Relaxed surfaces of Rh2TeO6 (P42/mnm)

Miller indices refer to the conventional cell with roughly a = 4.6 Å, c = 9.3 Å. A slab's termination, or an adsorbate's site, needn't be the most stable one. Unless it was free, the lattice is the bulk crystal's, which may come from another functional.

A (110) slab (48 O, 16 Rh and 8 Te atoms), relaxed in r2SCAN:
72
Lattice="6.484 0 0 0 9.3273 0 0 0 26.6373" pbc="T T F"
O 0 3.137 7.2
O 0 6.19 7.2
O 0 0 7.353
Te 0 4.664 8.344
O 1.987 4.664 8.323
O 4.497 4.664 8.323
Te 3.242 0 8.4
Rh 0 1.561 8.48
Rh 3.242 3.12 8.528
Rh 3.242 6.208 8.528
Rh 0 7.767 8.48
O 1.969 1.586 8.585
O 4.515 1.586 8.585
O 1.969 7.741 8.585
O 4.515 7.741 8.585
O 0 3.185 9.696
O 0 6.142 9.696
O 0 0 9.788
O 3.242 0 10.38
O 3.242 3.164 10.461
O 3.242 6.163 10.461
Te 0 0 11.704
O 1.238 1.519 11.716
Rh 3.242 1.544 11.672
O 5.246 1.519 11.716
Rh 0 3.107 11.68
O 1.287 4.664 11.743
Te 3.242 4.664 11.747
O 5.197 4.664 11.743
Rh 0 6.22 11.68
O 1.238 7.808 11.716
Rh 3.242 7.784 11.672
O 5.246 7.808 11.716
O 3.242 3.126 12.934
O 3.242 6.201 12.934
O 3.242 0 12.964
O 0 0 13.673
O 0 3.126 13.703
O 0 6.201 13.703
Te 3.242 0 14.934
O 2.004 1.519 14.921
O 4.48 1.519 14.921
Te 0 4.664 14.89
O 1.955 4.664 14.895
O 4.529 4.664 14.895
O 2.004 7.808 14.921
O 4.48 7.808 14.921
Rh 0 1.544 14.966
Rh 3.242 3.107 14.957
Rh 3.242 6.22 14.957
Rh 0 7.784 14.966
O 0 3.164 16.176
O 0 6.163 16.176
O 0 0 16.257
O 3.242 0 16.849
O 3.242 3.185 16.941
O 3.242 6.142 16.941
O 1.273 1.586 18.052
O 5.211 1.586 18.052
Rh 0 3.12 18.109
Rh 0 6.208 18.109
O 1.273 7.741 18.052
O 5.211 7.741 18.052
Te 0 0 18.237
Rh 3.242 1.561 18.158
Rh 3.242 7.767 18.158
O 1.255 4.664 18.314
Te 3.242 4.664 18.294
O 5.229 4.664 18.314
O 3.242 0 19.284
O 3.242 3.137 19.437
O 3.242 6.19 19.437

A (211) slab (72 O, 24 Rh and 12 Te atoms), relaxed in r2SCAN with the first 46 atoms held:
108
Lattice="10.2521 0 0 -4.1008 9.55 0 0 0 27.3646" pbc="T T F"
Rh 1.025 0.02 11.327
O 2.929 3.159 11.287
Rh 4.101 4.795 11.327
O 5.321 6.403 11.39
O 0.634 4.865 11.462
O 7.583 1.719 11.804
O 2.929 0.195 11.939
Te 4.101 1.761 11.994
Te 7.176 6.536 11.994
O 5.273 3.327 12.05
O 0.619 1.803 12.184
O 3.466 8.207 12.526
O -1.22 6.669 12.599
O 5.273 0.363 12.702
Rh 7.176 3.502 12.661
Rh 0 8.277 12.661
O -3.466 8.27 12.813
O 3.466 5.242 13.178
Rh 7.176 0.46 13.33
O -1.172 3.599 13.289
Rh 0 5.235 13.33
O 1.22 6.843 13.393
O 6.786 5.305 13.465
O 3.482 2.159 13.807
O 9.08 0.635 13.941
Te 0 2.201 13.997
Te 3.076 6.976 13.997
O 1.172 3.767 14.053
O 6.77 2.243 14.187
O -0.634 8.647 14.529
O 4.932 7.109 14.601
O 1.172 0.803 14.704
Rh 3.076 3.942 14.664
Rh 6.151 8.717 14.664
O 2.685 8.71 14.816
O -0.634 5.682 15.18
Rh 3.076 0.901 15.333
O 4.979 4.04 15.292
Rh 6.151 5.676 15.333
O -2.881 7.284 15.395
O 2.685 5.746 15.468
O -0.619 2.6 15.81
O 4.979 1.075 15.944
Te 6.151 2.641 16
Te -1.025 7.416 16
O 7.324 4.208 16.055
O 5.666 3.787 7.289
Te 5.174 5.634 7.946
O -3.139 8.838 7.869
O 5.692 0.857 8.031
Te 2.001 0.995 7.974
O 3.372 2.351 8.069
O 7.045 5.846 8.531
O 1.458 7.325 8.512
O -0.829 9.091 8.585
Rh 5.175 2.573 8.696
Rh -2.045 7.514 8.688
O 4.64 7.289 8.862
O 1.429 4.383 9.148
O -0.819 5.958 9.269
O 4.671 4.436 9.438
Rh 8.185 4.405 9.385
Rh 1.063 9.125 9.352
O 6.935 2.872 9.505
O 1.38 1.308 9.81
Te 1.043 6.091 9.896
Te 8.164 1.292 9.956
O -0.84 2.956 9.994
O 4.733 1.341 10.246
O 2.817 9.207 10.168
O -2.65 7.776 10.511
Rh 1.008 3.121 10.644
Rh 4.104 7.793 10.632
O 2.869 6.237 10.686
O 0.537 7.803 10.799
O 5.275 9.43 10.792
O 7.639 4.81 11.191
O 2.656 2.67 16.186
O 5.446 9.059 16.491
O 7.354 1.245 16.669
Rh -0.998 4.315 16.698
O 0.805 7.585 16.661
Rh 2.003 9.243 16.753
O -1.363 9.139 16.899
O 5.463 6.123 17.135
O 0.898 4.468 17.257
Rh 2.053 6.12 17.253
Rh 9.295 1.317 17.354
O -1.297 6.115 17.537
O 3.153 7.767 17.492
O 5.641 3.022 17.804
O 0.93 1.356 17.876
O 3.258 4.714 17.925
Te 2.108 3.069 18.012
Te 5.021 7.852 18.044
O 8.943 3.045 18.104
O -3.283 7.857 18.328
O 5.396 0.242 18.44
Rh 5.133 4.826 18.648
O 8.917 0.011 18.857
Rh -2.13 9.427 18.852
Rh 4.538 1.779 19.007
Rh -2.271 6.409 19.223
O 6.856 4.991 19.371
O 4.671 6.616 19.456
O -1.288 7.929 19.67
O 3.034 1.082 19.815
O 4.58 3.451 19.914

A (210) slab (60 O, 20 Rh and 10 Te atoms), relaxed in r2SCAN with the first 36 atoms held:
90
Lattice="9.3273 0 0 0 10.2521 0 0 0 25.1931" pbc="T T F"
O 1.518 7.029 11.075
O 4.664 6.982 11.059
O 7.81 7.029 11.075
O 0 1.432 11.271
O 3.146 1.416 11.318
O 6.181 1.416 11.318
Te 0 8.202 11.465
Rh 3.107 8.202 11.465
Rh 6.221 8.202 11.465
O 3.146 4.735 11.612
O 6.181 4.735 11.612
O 0 4.719 11.66
O 1.518 9.374 11.856
O 4.664 9.421 11.872
O 7.81 9.374 11.856
Rh 1.557 1.025 12.491
Te 4.664 1.025 12.491
Rh 7.77 1.025 12.491
O 1.518 2.929 13.125
O 4.664 2.881 13.109
O 7.81 2.929 13.125
O 0 7.583 13.321
O 3.146 7.567 13.369
O 6.181 7.567 13.369
Te 0 4.101 13.516
Rh 3.107 4.101 13.516
Rh 6.221 4.101 13.516
O 0 0.619 13.71
O 3.146 0.634 13.663
O 6.181 0.634 13.663
O 1.518 5.273 13.906
O 4.664 5.321 13.922
O 7.81 5.273 13.906
Rh 1.557 7.176 14.541
Te 4.664 7.176 14.541
Rh 7.77 7.176 14.541
O 3.12 9.434 7.173
O 6.208 9.434 7.173
O 0 9.367 7.32
Te 4.664 9.223 8.327
Rh 1.57 9.219 8.41
Rh 7.758 9.219 8.41
O 1.577 0.834 8.932
O 4.664 0.828 8.858
O 7.75 0.834 8.932
O 3.16 5.502 9.233
O 6.168 5.502 9.233
O 0 5.412 9.336
Rh 3.115 1.992 9.446
Rh 6.212 1.992 9.446
Te 0 2.118 9.407
O 3.105 8.827 9.615
O 6.222 8.827 9.615
O 0 8.869 9.659
O 4.664 3.238 9.76
O 1.61 3.194 9.976
O 7.717 3.194 9.976
Te 4.664 5.131 10.347
Rh 1.559 5.101 10.433
Rh 7.768 5.101 10.433
O 1.548 9.047 15.22
O 7.779 9.047 15.22
O 4.664 8.97 15.318
O 0 3.576 15.376
O 3.174 3.556 15.438
O 6.153 3.556 15.438
Rh 3.104 0.02 15.504
Rh 6.223 0.02 15.504
Te 0 0.069 15.633
O 1.63 1.318 15.713
O 7.698 1.318 15.713
O 0 6.736 15.733
O 3.13 6.704 15.713
O 6.197 6.704 15.713
O 4.664 1.202 15.919
Rh 1.565 3.066 16.579
Rh 7.763 3.066 16.579
Te 4.664 3.042 16.669
O 1.573 4.891 17.366
O 4.664 4.897 17.362
O 7.754 4.891 17.366
O 0 2.567 17.599
Te 0 6.232 17.587
Rh 3.103 6.16 17.591
Rh 6.224 6.16 17.591
O 3.151 2.604 17.751
O 6.176 2.604 17.751
O 1.526 7.336 18.025
O 7.802 7.336 18.025
O 4.664 7.177 18.057

A (103) slab (48 O, 16 Rh and 8 Te atoms), relaxed in r2SCAN:
72
Lattice="4.5849 0 0 0 16.6189 0 0 0 23.7133" pbc="T T F"
O 3.111 2.834 7.297
O 3.829 5.659 7.31
O 3.766 11.143 7.297
O 3.048 13.968 7.31
O 3.678 0.117 7.357
O 3.199 8.427 7.357
Te 2.284 4.521 7.78
Te 0.009 12.83 7.78
Rh 4.435 1.671 8.06
Rh 4.47 7.279 8.093
Rh 2.442 9.981 8.06
Rh 2.407 15.588 8.093
O 1.444 6.245 8.742
O 0.848 14.554 8.742
O 1.474 0.623 8.837
O 0.748 3.297 8.763
O 0.818 8.932 8.837
O 1.544 11.607 8.763
O 2.985 4.559 9.692
O 3.892 12.869 9.692
O 3.757 1.734 9.899
O 3.811 7.349 9.933
O 3.12 10.043 9.899
O 3.066 15.658 9.933
Rh 4.497 3.48 10.52
Rh 2.248 6.248 10.518
Rh 2.38 11.789 10.52
Rh 0.045 14.557 10.518
Te 2.2 0.729 10.629
Te 0.093 9.039 10.629
O 1.414 2.364 11.31
O 0.723 5.175 11.289
O 1.526 7.967 11.323
O 0.878 10.673 11.31
O 1.57 13.484 11.289
O 0.767 16.276 11.323
O 3.015 0.78 12.425
O 3.706 3.591 12.403
O 3.059 6.298 12.391
O 3.862 9.09 12.425
O 3.171 11.9 12.403
O 3.818 14.607 12.391
Te 4.492 5.226 13.084
Te 2.385 13.535 13.084
Rh 2.205 2.475 13.193
Rh 2.337 8.017 13.195
Rh 0.088 10.785 13.193
Rh 4.54 16.326 13.195
O 1.465 4.221 13.814
O 0.773 6.915 13.78
O 0.828 12.531 13.814
O 1.519 15.225 13.78
O 0.693 1.396 14.022
O 1.6 9.705 14.022
O 3.767 5.332 14.876
O 3.11 13.642 14.876
O 3.041 2.658 14.951
O 3.141 8.02 14.971
O 3.837 10.967 14.951
O 3.737 16.329 14.971
Rh 0.114 6.985 15.62
Rh 2.178 15.295 15.62
Rh 2.143 4.284 15.653
Rh 0.15 12.593 15.653
Te 4.576 1.434 15.933
Te 2.301 9.744 15.933
O 1.537 0.296 16.403
O 0.818 3.121 16.416
O 1.386 5.838 16.356
O 0.756 8.606 16.403
O 1.474 11.43 16.416
O 0.907 14.147 16.356
